Relaxed structures: amorphous Fe85P10Co5

A learned potential made each cell by melting and quenching, and DFT then relaxed it at 0 K.

A cell of the glass, with its volume free (Co5Fe88P11), relaxed in r2SCAN:
104
Lattice="10.7425 0 0 0 10.7425 0 0 0 10.7425" pbc="T T T"
Fe 10.28 1.532 0.029
Fe 7.331 2.587 0.071
Co 2.102 6.374 0.102
Fe 6.745 7.171 0.174
Fe 10.568 5.762 0.391
Fe 5.764 4.468 0.451
Fe 8.167 5.133 0.511
Fe 5.911 0.594 0.646
Fe 0.355 8.245 0.636
P 1.484 10.329 0.672
Fe 4.455 6.453 0.982
P 3.491 4.292 1.083
Fe 2.848 8.427 1.32
Fe 9.874 10.215 1.31
Fe 5.191 8.96 1.416
Fe 7.563 9.462 1.524
Fe 1.418 1.846 1.627
Fe 10.008 3.383 1.59
Fe 8.849 7.315 1.665
Fe 3.533 0.508 1.754
Fe 8.054 1.353 1.917
Fe 5.385 2.477 2.134
Fe 1.546 4.999 2.248
Fe 7.359 3.826 2.328
Fe 6.828 6.304 2.528
Fe 0.301 7.134 2.675
P 6.023 0.104 2.853
Fe 4.815 4.959 2.935
Co 9.351 5.244 2.917
Fe 3.068 2.982 3
Fe 1.197 9.568 2.962
Fe 10.421 1.062 3.099
P 4.7 7.423 3.086
Fe 9.448 8.981 3.324
Fe 3.894 9.628 3.522
Fe 8.952 2.807 3.743
Fe 6.775 8.558 3.741
Fe 2.471 7.284 3.764
Fe 0.773 3.318 3.879
Fe 8.202 0.17 3.951
Fe 2.016 0.856 4.112
Fe 4.402 1.294 4.086
Fe 6.738 2.016 4.37
P 0.667 5.723 4.473
Fe 7.264 4.616 4.58
Fe 2.884 4.935 4.62
Fe 8.552 6.935 4.65
Fe 4.961 3.578 4.886
Fe 5.7 6.348 4.915
Fe 0.142 7.988 5.007
Fe 5.914 10.321 5.142
Co 2.057 9.264 5.233
Fe 0.012 10.527 5.151
Fe 9.567 4.496 5.277
Fe 4.324 8.239 5.423
Fe 2.813 2.659 5.592
Fe 8.723 9.481 5.712
P 3.725 10.579 5.79
Fe 9.027 1.83 5.874
Co 0.57 2.04 5.959
Fe 6.783 8.228 6.245
Fe 2.092 6.806 6.263
Fe 1.102 4.291 6.354
Co 7.256 0.63 6.634
Fe 5.022 1.699 6.579
P 5.683 4.861 6.639
Fe 7.15 3.119 6.809
Fe 10.403 6.234 6.78
Fe 7.735 5.887 6.856
Fe 3.477 4.874 7.074
Fe 1.874 0.402 7.204
Fe 0.542 8.97 7.222
Fe 4.856 6.942 7.393
Fe 9.923 0.27 7.468
Fe 9.466 4.012 7.537
Fe 9.08 7.985 7.497
Fe 3.07 8.862 7.494
Fe 5.322 9.683 7.675
Fe 2.65 2.935 8.23
Fe 7.888 9.884 8.229
Fe 0.304 2.344 8.379
P 2.639 6.775 8.543
P 6.924 7.69 8.544
P 3.978 1.158 8.623
Fe 8.523 1.855 8.597
Fe 5.32 3.243 8.644
Fe 0.978 4.969 8.689
Fe 6.202 0.975 9.015
P 7.64 4.026 9.058
Fe 6.039 5.619 9.094
Fe 8.92 6.072 9.085
Fe 0.301 7.326 9.057
Fe 10.609 9.985 9.517
Fe 3.67 4.944 9.59
Fe 2.083 8.88 9.642
Fe 1.925 1.061 9.734
Fe 4.439 7.821 9.702
Fe 9.768 3.75 9.938
Fe 6.338 9.397 10.027
Fe 8.816 8.393 10.155
Fe 3.991 10.27 10.197
Fe 8.242 0.202 10.379
Fe 1.482 3.551 10.611
Fe 4.13 2.324 10.68

A cell of the glass, with its volume free (Co5Fe83P9), relaxed in r2SCAN:
97
Lattice="10.5088 0 0 0 10.5088 0 0 0 10.5088" pbc="T T T"
Fe 3.981 1.472 0.22
Fe 6.067 5.061 0.23
Fe 1.192 1.564 0.445
Fe 0.152 9.828 0.388
Fe 2.103 3.932 0.737
Fe 8.141 6.403 0.713
Fe 7.855 9.069 0.76
Fe 6.39 2.722 0.874
Fe 8.626 4.025 0.918
Fe 9.167 1.241 1.062
Fe 5.893 7.294 1.298
Fe 2.64 10.188 1.366
Fe 9.995 7.758 1.451
Fe 3.394 7.831 1.595
Fe 5.199 9.539 1.68
Fe 4.051 5.654 1.853
Fe 1.463 6.214 1.913
Fe 4.462 3.399 2.049
Fe 0.172 3.223 2.246
P 9.743 5.592 2.258
Fe 7.096 0.592 2.425
Fe 2.44 1.978 2.41
Fe 4.659 1.088 2.538
P 8.008 2.616 2.482
Fe 6.468 4.967 2.531
Fe 0.51 0.601 2.699
Fe 1.26 8.772 2.768
Fe 9.148 9.582 2.872
Fe 7.938 6.937 3.084
P 6.919 8.969 3.116
Fe 2.455 4.213 3.182
P 3.435 8.901 3.538
Co 8.608 4.277 3.642
Fe 5.241 7.406 3.561
Fe 6.205 2.561 3.864
Fe 9.297 1.69 4.032
Fe 0.514 5.026 4.14
Fe 2.592 6.616 4.129
Fe 10.355 7.412 4.069
Fe 4.571 4.995 4.229
Fe 2.526 0.274 4.304
Fe 5.237 10.175 4.362
Fe 3.822 2.462 4.451
Fe 1.163 2.3 4.705
P 6.839 4.661 4.815
Fe 7.619 0.253 5.024
Fe 10.275 9.885 4.992
Fe 8.037 8.301 5.127
Fe 8.895 6 5.419
Fe 2.527 4.258 5.629
Fe 4.149 8.089 5.599
Fe 1.727 8.527 5.57
Fe 9.865 3.711 5.737
Fe 7.601 2.596 5.845
Fe 6.058 6.535 5.826
Fe 5.409 1.329 6.145
Fe 5.209 3.784 6.23
Co 1.065 6.041 6.221
P 1.362 0.432 6.408
Fe 9.654 1.19 6.51
Fe 6.121 9.42 6.547
Fe 10.013 7.755 6.626
Fe 3.08 1.938 6.782
Fe 3.684 6.055 6.766
Fe 7.536 4.728 6.98
Fe 3.455 9.963 6.958
Co 8.607 9.544 7.103
Fe 1.023 3.358 7.37
Fe 7.673 7.181 7.525
Fe 7.275 0.953 7.7
P 3.658 3.963 7.824
Fe 9.871 5.273 7.824
Co 8.951 2.923 7.898
Fe 5.077 7.792 7.919
Fe 0.523 9.417 8.046
Fe 2.701 7.934 8.053
Fe 5.611 5.383 8.263
Fe 4.903 0.437 8.507
P 0.645 7.066 8.522
Fe 5.844 2.814 8.605
Fe 0.442 1.271 8.659
Fe 1.99 5.243 8.885
Fe 6.881 9.269 8.913
Fe 2.497 2.532 9.138
Fe 8.951 0.104 9.264
Fe 8.017 4.83 9.289
Fe 2.439 10.432 9.318
Fe 9.211 7.979 9.381
Co 6.588 7.135 9.641
P 8.019 2.305 9.771
Fe 10.454 3.422 9.8
Fe 3.973 6.507 9.974
Fe 4.345 9.031 9.994
Fe 4.18 3.942 10.099
Fe 6.443 0.571 10.419
Fe 10.47 5.744 10.416
Fe 1.676 7.957 10.432

A cell of the glass, with its volume free (Co5Fe87P11), relaxed in r2SCAN:
103
Lattice="10.7295 0 0 0 10.7295 0 0 0 10.7295" pbc="T T T"
Fe 9.096 0.176 0.002
P 5.258 4.797 0.042
Fe 5.457 9.402 0.191
Fe 2.848 10.27 0.255
Fe 4.05 6.785 0.398
Fe 7.593 4.235 0.478
Fe 1.546 5.583 0.587
Fe 7.008 1.361 0.678
Fe 2.545 1.888 0.897
Co 9.332 2.72 1.108
Co 8.134 8.768 1.082
Fe 10.332 7.023 1.23
Fe 1.859 8.109 1.341
Fe 5.317 2.927 1.423
P 8.042 6.396 1.513
Fe 0.284 1.085 1.73
Fe 4.538 0.506 1.806
Fe 3.509 4.536 1.973
Fe 5.905 5.454 2.076
Fe 10.212 9.379 2.133
P 6.582 10.113 2.143
Fe 1.139 3.554 2.163
Fe 4.227 8.921 2.259
Fe 8.578 0.601 2.447
Fe 9.682 4.805 2.631
Co 3.416 6.711 2.704
Fe 6.382 7.792 2.744
Fe 2.001 10.487 2.681
Fe 7.602 3.117 2.833
Fe 3.506 2.289 3.049
Fe 1.109 6.062 3.08
Fe 9.066 7.207 3.407
Fe 5.966 1.448 3.514
Fe 9.969 2.437 3.464
P 2.361 8.408 3.612
Fe 5.265 3.886 3.869
Fe 7.462 5.465 3.879
Fe 10.584 0.138 4.09
Fe 8.587 9.407 4.144
Fe 3.947 0.107 4.272
Fe 2.747 4.349 4.269
Fe 4.953 6.153 4.317
Fe 1.702 1.698 4.375
Fe 0.226 8.352 4.366
Fe 6.279 9.931 4.424
Co 0.533 3.979 4.701
Fe 8.266 1.087 4.84
Fe 4.368 8.462 4.79
P 6.816 2.84 5.204
Fe 8.866 3.859 5.19
Fe 10.428 6.028 5.184
Fe 6.884 7.675 5.246
Fe 2.557 6.799 5.394
Fe 4.131 2.425 5.466
Fe 1.906 9.642 5.452
Fe 10.307 2.016 5.89
Co 6.416 5.187 6.108
Fe 9.191 7.964 6.059
Fe 5.922 0.872 6.207
P 8.424 5.859 6.246
Fe 3.984 4.833 6.255
Fe 10.148 10.159 6.365
Fe 3.463 0.249 6.633
Fe 1.821 2.924 6.57
Fe 7.755 9.874 6.624
P 1.304 0.727 6.672
Fe 4.942 6.952 6.695
Fe 1.393 5.251 6.821
Fe 5.542 9.283 6.926
Fe 0.821 7.824 6.954
Fe 8.173 2.044 7.124
Fe 5.852 3.287 7.214
Fe 3.202 8.513 7.256
Fe 10.246 3.728 7.821
Fe 7.3 7.265 7.839
Fe 9.874 6.195 7.908
P 4.606 1.648 8.018
Fe 3.459 3.637 8.161
Fe 10.651 1.376 8.346
Fe 3.049 6.238 8.307
P 8.734 0.208 8.421
Fe 9.674 8.763 8.386
Fe 1.463 9.855 8.415
Fe 7.892 4.735 8.484
Fe 5.422 5.406 8.57
Fe 2.46 1.499 8.826
Fe 6.579 0.767 8.857
Fe 4.219 10.146 8.894
Fe 5.05 7.858 8.97
P 1.302 4.747 9.085
Fe 7.361 9.216 9.397
Fe 8.645 2.5 9.535
Fe 6.142 3.056 9.539
Fe 0.62 7.065 9.541
Fe 2.738 8.247 9.755
Fe 8.813 7.129 9.987
P 0.912 0.629 10.287
Fe 4.561 1.369 10.314
Fe 9.883 4.879 10.348
Fe 0.553 2.92 10.377
Fe 3.181 3.909 10.431
Fe 6.474 6.908 10.614
Fe 0.2 9.203 10.597

A cell of the glass, with its volume free (Co5Fe83P9), relaxed in r2SCAN:
97
Lattice="10.5265 0 0 0 10.5265 0 0 0 10.5265" pbc="T T T"
Fe 4.792 9.019 0.022
Co 5.533 6.667 0.116
Fe 8.755 0.897 0.221
Fe 8.333 7.117 0.16
P 0.932 9.262 0.173
Fe 2.706 7.826 0.446
Fe 2.846 0.217 0.612
Fe 0.221 7.048 0.945
Fe 1.78 2.869 1.098
Fe 2.215 5.329 1.122
Fe 8.51 5 1.168
Fe 6.534 0.318 1.423
Fe 0.494 0.656 1.415
Fe 9.671 2.881 1.47
Fe 6.639 8.289 1.504
Fe 9.365 9.206 1.59
Fe 7.037 2.903 1.673
Fe 4.498 4.49 1.77
Fe 4.614 1.881 1.946
Fe 4.297 7.129 2.075
Fe 6.482 5.686 2.323
Co 8.773 0.878 2.54
Fe 1.832 9.092 2.486
Fe 0.251 4.823 2.606
Fe 4.638 9.756 2.654
P 2.439 1.027 2.775
Fe 8.478 6.955 2.76
Fe 2.877 3.519 3.245
P 0.085 7.709 3.156
Fe 0.477 2.376 3.305
Fe 2.008 6.463 3.315
Fe 7.419 9.585 3.404
Fe 8.408 4.148 3.547
Fe 6.649 1.349 3.718
Fe 5.687 3.591 3.808
Fe 5.98 7.747 3.84
Fe 4.245 1.431 4.235
Fe 3.622 8.062 4.225
Fe 0.155 10.418 4.19
Fe 4.365 5.614 4.264
P 9.085 1.873 4.381
Fe 2.722 10.156 4.621
Fe 7.276 5.965 4.724
Fe 10.054 6.008 4.746
Fe 9.043 8.333 4.714
Fe 1.916 1.858 5.076
Fe 1.799 4.672 5.092
Fe 1.047 8.327 5.237
Fe 5.292 9.866 5.218
Fe 10.279 3.634 5.32
Fe 8.037 0.173 5.593
Fe 3.755 3.392 5.669
P 2.619 6.692 5.748
P 5.66 2.165 5.848
Fe 7.873 2.659 5.993
Fe 7.1 8.454 6.045
Fe 5.832 4.537 6.145
Fe 5.004 7.112 6.281
Fe 10.245 1.448 6.388
Fe 8.625 4.852 6.41
Fe 3.224 8.791 6.611
Fe 1.552 10.506 6.737
Fe 3.835 0.839 6.809
Fe 9.816 9.557 6.772
P 7.077 6.349 6.994
Fe 9.246 7.223 6.953
Co 1.716 3 7.052
Fe 0.578 5.453 7.238
Fe 3.343 5.2 7.293
Fe 6.299 0.998 7.64
P 7.747 9.646 7.758
Fe 9.83 3.42 7.883
Fe 1.1 8.159 7.906
Fe 5.219 9.36 7.874
Fe 4.471 3.081 8.108
Fe 7.074 3.406 8.055
Fe 8.66 1.216 8.319
Fe 5.572 5.47 8.357
Fe 3.885 7.392 8.699
Fe 2.455 1.56 8.816
Fe 0.453 0.083 8.888
Fe 8.284 5.448 8.888
Fe 6.681 7.694 8.866
Fe 2.837 9.653 8.882
Fe 2.015 3.939 9.151
P 10.139 6.746 9.153
Co 1.783 6.265 9.325
Co 4.647 0.649 9.432
Fe 9.336 8.98 9.464
Fe 0.235 2.247 9.799
Fe 7.017 9.923 9.836
Fe 3.883 5.216 9.941
Fe 6.483 1.905 9.961
Fe 8.493 3.241 9.971
Fe 4.03 2.824 10.431
Fe 6.263 4.337 10.381
Fe 0.007 4.69 10.376
